Relaxed surfaces of SiNb3O6F6 (Im-3m)

Miller indices refer to the conventional cell with roughly a = 7.7 Å. A slab's termination, or an adsorbate's site, needn't be the most stable one. Unless it was free, the lattice is the bulk crystal's, which may come from another functional.

A (100) slab (36 F, 18 Nb, 36 O and 6 Si atoms), relaxed in r2SCAN:
96
Lattice="7.6941 0 0 0 15.3882 0 0 0 26.3212" pbc="T T F"
O 0 3.699 7.148
O 3.847 0.317 7.625
F 0 7.85 7.714
F 0 15.293 7.692
O 3.847 9.295 8.541
Nb 3.847 11.259 8.745
Nb 0 3.769 8.832
O 3.847 5.852 8.854
O 1.813 11.314 8.875
O 5.881 11.314 8.875
O 3.847 13.212 8.959
O 1.976 3.837 9.076
O 5.718 3.837 9.076
F 0 5.919 9.138
Nb 3.847 15.081 9.217
F 0 1.657 9.338
Si 0 7.622 9.294
F 0 13.554 9.343
Si 0 15.311 9.281
Nb 3.847 3.679 9.445
F 1.717 7.621 9.381
Nb 3.847 7.578 9.381
F 5.977 7.621 9.381
F 1.702 15.264 9.401
F 5.992 15.264 9.401
Nb 0 11.45 9.491
O 3.847 1.935 9.644
F 0 9.318 9.601
F 0 7.425 11.004
F 0 15.321 11.014
O 0 3.92 11.12
O 3.847 7.632 11.205
O 0 11.561 11.235
O 3.847 15.182 11.284
F 3.847 4.183 11.417
F 3.847 11.777 11.588
F 3.847 2.192 12.782
Nb 0 3.86 12.874
F 2.146 3.873 13.033
F 5.549 3.873 13.033
F 3.847 9.835 13.009
O 0 1.951 13.128
O 0 9.633 13.051
Nb 0 0 13.161
O 1.9 0 13.161
Nb 3.847 0 13.161
O 5.794 0 13.161
Si 3.847 3.839 13.15
Nb 0 7.694 13.161
O 1.931 7.694 13.161
Nb 3.847 7.694 13.161
O 5.763 7.694 13.161
Si 3.847 11.549 13.171
O 0 13.437 13.193
F 3.847 5.553 13.312
O 0 5.755 13.271
F 2.146 11.516 13.288
F 5.549 11.516 13.288
Nb 0 11.529 13.447
F 3.847 13.197 13.539
F 3.847 3.612 14.733
F 3.847 11.205 14.904
O 3.847 0.207 15.037
O 0 3.827 15.087
O 3.847 7.756 15.116
O 0 11.468 15.201
F 0 0.067 15.307
F 0 7.963 15.317
F 0 6.07 16.72
O 3.847 13.453 16.677
Nb 0 3.939 16.83
F 1.702 0.125 16.92
F 5.992 0.125 16.92
F 1.717 7.767 16.94
Nb 3.847 7.811 16.94
F 5.977 7.767 16.94
Nb 3.847 11.709 16.876
Si 0 0.077 17.04
F 0 1.834 16.978
Si 0 7.766 17.027
F 0 13.732 16.983
Nb 3.847 0.307 17.104
F 0 9.47 17.183
O 1.976 11.552 17.245
O 5.718 11.552 17.245
O 3.847 2.176 17.362
O 1.813 4.074 17.446
O 5.881 4.074 17.446
O 3.847 9.537 17.467
Nb 0 11.619 17.49
Nb 3.847 4.129 17.576
O 3.847 6.093 17.78
F 0 0.095 18.629
F 0 7.538 18.607
O 3.847 15.071 18.696
O 0 11.689 19.173

A (100) slab (18 F, 9 Nb, 18 O and 3 Si atoms), relaxed in r2SCAN with the first 19 atoms held:
48
Lattice="7.6941 0 0 0 7.6941 0 0 0 26.0859" pbc="T T F"
F 0 0 11.002
O 3.847 0 11.237
O 0 3.847 11.237
F 3.847 3.847 11.472
Nb 0 0 13.161
O 1.924 0 13.161
Nb 3.847 0 13.161
O 5.771 0 13.161
O 0 1.924 13.161
F 3.847 2.159 13.161
Nb 0 3.847 13.161
F 2.159 3.847 13.161
Si 3.847 3.847 13.161
F 5.535 3.847 13.161
F 3.847 5.535 13.161
O 0 5.771 13.161
F 3.847 3.847 14.849
O 3.847 0 15.084
O 0 3.847 15.084
O 3.847 0 7.319
O 0 3.847 7.319
F 0 0 7.643
Nb 3.847 0 9.011
Nb 0 3.847 9.011
Si 0 0 9.229
O 3.847 1.955 9.249
O 1.955 3.847 9.249
O 5.739 3.847 9.249
O 3.847 5.739 9.249
F 1.715 0 9.339
F 5.979 0 9.339
F 0 1.715 9.339
F 0 5.979 9.339
Nb 3.847 3.847 9.433
F 0 0 15.312
F 1.714 0 16.939
Nb 3.847 0 16.91
F 5.98 0 16.939
F 0 1.714 16.939
Nb 0 3.847 16.91
F 0 5.98 16.939
Si 0 0 17.018
O 3.847 1.802 17.543
O 1.802 3.847 17.543
O 5.892 3.847 17.543
O 3.847 5.892 17.543
Nb 3.847 3.847 17.586
F 0 0 18.617

A (111) slab (30 F, 15 Nb, 30 O and 5 Si atoms), relaxed in r2SCAN with the first 28 atoms held:
80
Lattice="10.8811 0 0 5.4406 9.4233 0 0 0 25.8855" pbc="T T F"
F 4.247 2.452 11.696
F 6.634 2.452 11.696
F 5.441 4.52 11.696
O 2.72 0 11.832
O 8.161 0 11.832
O 1.36 2.356 11.832
O 9.521 2.356 11.832
O 4.08 7.067 11.832
O 6.801 7.067 11.832
F 10.881 4.904 11.968
F 9.687 6.971 11.968
F 12.075 6.971 11.968
Nb 2.72 1.571 12.943
Nb 8.161 1.571 12.943
Nb 5.441 6.282 12.943
Si 10.881 6.282 12.943
F 9.687 5.593 13.917
F 12.075 5.593 13.917
F 10.881 7.661 13.917
O 4.08 0.785 14.053
O 6.801 0.785 14.053
O 2.72 3.141 14.053
O 8.161 3.141 14.053
O 4.08 5.497 14.053
O 6.801 5.497 14.053
F 1.194 0.689 14.189
F 9.687 0.689 14.189
F 5.441 8.045 14.189
O 8.305 4.699 7.012
O 13.54 4.842 7.012
O 10.799 9.305 7.012
F 9.56 0.548 7.651
F 1.135 0.87 7.651
F 5.627 8.005 7.651
Si 0 0 8.356
Nb 13.538 4.688 8.705
Nb 8.172 4.779 8.705
Nb 10.934 9.38 8.705
O 12.189 3.625 9.355
O 7.926 6.478 9.355
O 12.528 8.743 9.355
F 10.679 1.346 9.613
O 9.595 4.033 9.602
O 13.472 6.294 9.602
O 9.576 8.52 9.602
F 15.258 8.575 9.613
F 6.707 8.926 9.613
F 5.415 1.801 9.721
F 4.293 3.833 9.721
F 6.614 3.789 9.721
Nb 10.876 3.003 10.712
Nb 8.044 7.926 10.712
Nb 13.724 7.917 10.712
Si 5.441 3.141 10.77
Si 0 0 15.116
Nb 5.446 0.138 15.173
Nb 2.837 4.638 15.173
Nb 8.038 4.647 15.173
F 10.907 1.34 16.164
F 6.589 8.731 16.164
F 15.148 8.775 16.164
F 5.643 1.796 16.273
F 4.174 3.639 16.273
F 6.505 3.989 16.273
O 12.186 4.044 16.284
O 8.29 6.271 16.284
O 12.167 8.532 16.284
O 9.234 3.821 16.531
O 13.836 6.086 16.531
O 9.573 8.939 16.531
Nb 10.828 3.184 17.18
Nb 13.59 7.785 17.18
Nb 8.225 7.877 17.18
Si 5.441 3.141 17.529
F 4.305 2.271 18.235
F 6.762 2.593 18.235
F 5.254 4.56 18.235
O 10.964 3.259 18.874
O 8.222 7.722 18.874
O 13.458 7.865 18.874

A (110) slab (24 F, 12 Nb, 24 O and 4 Si atoms), relaxed in r2SCAN with the first 24 atoms held:
64
Lattice="6.6633 0 0 -2.2211 12.5644 0 0 0 25.6611" pbc="T T F"
O 3.332 0 11.47
Nb 2.221 1.571 11.47
O 1.111 3.141 11.47
Nb 0 4.712 11.47
O -1.111 6.282 11.47
Nb 4.442 7.853 11.47
O 3.332 9.423 11.47
Nb 2.221 10.994 11.47
O 3.332 2.356 12.831
O 5.553 3.926 12.831
O -1.111 8.638 12.831
O 1.111 10.209 12.831
F 0.975 0.689 12.997
F 1.246 5.593 12.997
F 3.196 6.971 12.997
F 3.467 11.875 12.997
Si 0 0 14.191
F 5.689 1.378 14.191
Nb 4.442 3.141 14.191
F 3.196 4.904 14.191
Si 2.221 6.282 14.191
F 1.246 7.661 14.191
Nb 0 9.423 14.191
F -1.246 11.186 14.191
O 6.635 0.002 7.18
O 2.25 6.281 7.18
F 3.447 2.419 7.807
F 5.438 3.863 7.807
F -1.007 8.726 7.786
F 1.007 10.121 7.786
Si 4.442 3.141 8.809
Si 0 9.423 8.795
Nb 0.003 0 8.869
Nb 2.218 6.282 8.869
F 5.462 1.736 9.024
F 3.422 4.547 9.024
F 0.992 7.989 9.004
F -0.992 10.857 9.004
O 1.3 0.919 9.938
O 0.921 5.363 9.938
O 3.508 7.188 9.927
O 3.155 11.659 9.927
F 3.51 2.467 10.181
F 5.374 3.816 10.181
F -0.949 8.765 10.154
F 0.949 10.081 10.154
F 0.915 0.633 15.423
F 1.306 5.649 15.423
F 3.242 7.018 15.377
F 3.421 11.829 15.377
O 3.502 2.203 15.637
O 5.383 4.08 15.637
O -1.226 8.818 15.586
O 1.226 10.029 15.586
Nb 4.461 7.924 16.83
Nb 2.203 10.923 16.83
Nb 2.493 1.75 17.128
O 1.111 3.141 17.073
Nb -0.272 4.532 17.128
O -1.065 6.539 17.305
O 1.065 12.307 17.305
O 3.332 9.423 17.496
O 3.334 2.267 18.502
O 5.551 4.015 18.502

A (411) slab (36 F, 18 Nb, 36 O and 6 Si atoms), relaxed in r2SCAN with the first 37 atoms held:
96
Lattice="10.8811 0 0 -5.4406 11.5412 0 0 0 25.7166" pbc="T T F"
O 4.08 2.565 11.017
O 6.801 2.565 11.017
F -1.194 2.722 11.072
F 1.194 2.722 11.072
F 0 9.696 11.249
Si 0 3.847 11.47
Nb 5.441 3.847 11.47
F 5.441 9.539 11.692
F -1.194 4.973 11.868
F 1.194 4.973 11.868
O 4.08 5.129 11.924
O 6.801 5.129 11.924
O 2.72 0.641 12.377
O 8.161 0.641 12.377
Nb -2.72 6.412 12.377
Nb 2.72 6.412 12.377
O -1.36 7.694 12.831
O 1.36 7.694 12.831
F 4.247 7.851 12.886
F 6.634 7.851 12.886
F 0 3.284 13.062
Nb 0 8.976 13.284
Si 5.441 8.976 13.284
F 5.441 3.127 13.506
F -4.247 10.102 13.682
F 4.247 10.102 13.682
O -1.36 10.259 13.737
O 1.36 10.259 13.737
Nb 2.72 0 14.191
Nb 8.161 0 14.191
O -2.72 5.771 14.191
O 2.72 5.771 14.191
O 1.36 1.282 14.644
O 9.521 1.282 14.644
F 4.247 1.439 14.7
F 6.634 1.439 14.7
F 5.441 8.414 14.876
O 0.048 4.877 6.619
F 5.449 11.478 7.543
O 1.638 7.065 7.65
Si 3.154 3.286 7.797
F 7.073 6.519 7.831
Nb 0.34 5.716 8.052
F 4.313 6.493 8.141
F -0.009 10.822 8.112
O -1.147 6.817 8.284
F 2.148 4.543 8.542
O -3.993 9.138 8.721
O 4.077 9.192 8.734
O 8.27 1.959 8.77
O 2.728 2.104 8.784
Nb -2.836 7.729 8.829
Nb 3.054 7.686 8.772
Nb 5.469 10.647 9.185
F 1.204 9.092 9.297
F -1.278 9.204 9.327
Si 0.043 10.259 9.605
F 5.358 4.421 9.671
F -0.039 4.484 9.856
O -3.982 11.537 9.985
F 1.254 11.369 10.081
F -1.144 11.464 10.133
O 4.171 11.526 10.082
Nb 8.116 1.38 10.373
O 2.753 7.092 10.454
O -2.969 7.185 10.52
Nb 2.809 1.273 10.608
Si 5.416 2.571 15.147
Nb -0.031 2.429 15.344
F 0.024 8.233 15.25
F 4.211 3.758 15.411
F 6.625 3.728 15.465
O -1.395 3.796 15.462
O 1.29 3.848 15.634
O 2.956 10.692 16.016
Nb 8.179 4.897 16.218
Nb 2.637 5.014 16.156
O -2.507 11.114 16.167
O 3.939 6.662 16.333
F -1.3 6.485 16.397
F 5.407 2.075 16.667
F 1.151 6.539 16.662
Nb 5.43 7.555 16.74
O 6.632 6.217 16.79
Si -0.15 7.638 16.903
F -0.03 1.788 17.07
O -3.73 8.82 17.103
Nb -2.981 10.314 17.714
O 8.367 4.418 17.837
O 2.993 4.574 17.769
Nb 3.211 10.137 17.804
O 4.622 8.788 17.96
F 1.613 9.41 18.476
F -4.291 11.281 18.578
O 3.603 11.487 18.748
F -1.564 10.01 18.872

A (110) slab (48 F, 24 Nb, 48 O and 8 Si atoms), relaxed in r2SCAN with the first 48 atoms held:
128
Lattice="13.3266 0 0 -4.4422 12.5644 0 0 0 25.6611" pbc="T T F"
O 3.332 0 11.47
O 9.995 0 11.47
Nb 4.442 1.571 11.47
Nb 11.105 1.571 11.47
O -1.111 3.141 11.47
O 5.553 3.141 11.47
Nb 0 4.712 11.47
Nb 6.663 4.712 11.47
O 1.111 6.282 11.47
O 7.774 6.282 11.47
Nb 2.221 7.853 11.47
Nb 8.884 7.853 11.47
O -3.332 9.423 11.47
O 3.332 9.423 11.47
Nb -2.221 10.994 11.47
Nb 4.442 10.994 11.47
O 3.332 2.356 12.831
O 9.995 2.356 12.831
O 1.111 3.926 12.831
O 7.774 3.926 12.831
O 1.111 8.638 12.831
O 7.774 8.638 12.831
O -1.111 10.209 12.831
O 5.553 10.209 12.831
F 5.689 0.689 12.997
F 12.352 0.689 12.997
F -1.246 5.593 12.997
F 5.417 5.593 12.997
F 3.467 6.971 12.997
F 10.131 6.971 12.997
F -3.467 11.875 12.997
F 3.196 11.875 12.997
Si 0 0 14.191
Si 6.663 0 14.191
F 0.975 1.378 14.191
F 7.638 1.378 14.191
Nb 2.221 3.141 14.191
Nb 8.884 3.141 14.191
F 3.467 4.904 14.191
F 10.131 4.904 14.191
Si -2.221 6.282 14.191
Si 4.442 6.282 14.191
F -1.246 7.661 14.191
F 5.417 7.661 14.191
Nb 0 9.423 14.191
Nb 6.663 9.423 14.191
F 1.246 11.186 14.191
F 7.91 11.186 14.191
O 6.64 0.017 7.17
O -2.198 6.266 7.17
F 3.211 2.441 7.633
F 1.231 3.841 7.633
F 9.894 2.457 7.744
F 7.874 3.826 7.744
F 0.982 8.699 7.744
F 7.656 8.721 7.66
F -0.982 10.147 7.744
F 5.671 10.125 7.66
F 1.182 1.672 8.699
Si 2.221 3.141 8.677
F 3.26 4.61 8.699
F 5.628 7.959 8.725
Si 6.663 9.423 8.698
F 7.699 10.888 8.725
Si 8.884 3.141 8.779
Si 0 9.423 8.779
Nb 0.001 0.001 8.888
Nb 4.441 6.281 8.888
Nb 11.103 6.284 8.869
Nb 2.223 12.563 8.869
F 7.913 1.708 8.973
F 9.856 4.574 8.973
F -1.027 8.03 8.973
F 1.027 10.817 8.973
O 5.374 0.911 9.888
O -0.932 5.371 9.888
O 9.798 7.207 9.911
O 3.528 11.64 9.911
O 12.193 0.806 10.002
F 3.152 2.483 9.99
F 1.291 3.799 9.99
O 5.576 5.476 10.002
O 3.304 7.082 10.002
F 7.59 8.768 10.021
F 5.736 10.079 10.021
O -3.304 11.764 10.002
F 9.854 2.479 10.106
F 7.915 3.803 10.106
F 0.948 8.73 10.106
F -0.948 10.117 10.106
F 5.634 0.728 15.375
F 12.36 0.698 15.372
F -1.192 5.554 15.375
F 5.409 5.584 15.372
F 10.204 6.92 15.413
F 3.462 6.961 15.372
F -3.462 11.886 15.372
F 3.123 11.927 15.413
O 3.338 2.351 15.535
O 1.104 3.931 15.535
O 7.742 8.661 15.55
O 5.585 10.186 15.55
O 10.12 2.629 15.624
O 7.649 3.654 15.624
O 0.895 8.429 15.624
O -0.895 10.417 15.624
Nb 4.394 1.604 16.799
Nb 0.048 4.678 16.799
O 9.925 0.08 17.089
Nb 10.832 1.791 17.135
Nb 6.937 4.491 17.135
O 7.843 6.202 17.089
Nb 1.922 8.037 17.135
Nb 8.612 8.045 17.11
O -3.233 9.384 17.089
O 3.233 9.462 17.089
Nb -1.922 10.809 17.135
Nb 4.714 10.801 17.11
O 3.247 0.286 17.421
O 5.255 3.126 17.421
O -0.813 3.156 17.421
O 1.195 5.996 17.421
O 7.774 8.638 18.449
O 5.553 10.209 18.449
O 10.063 2.461 18.48
O 7.706 3.821 18.48
O 1.034 8.539 18.48
O -1.034 10.308 18.48
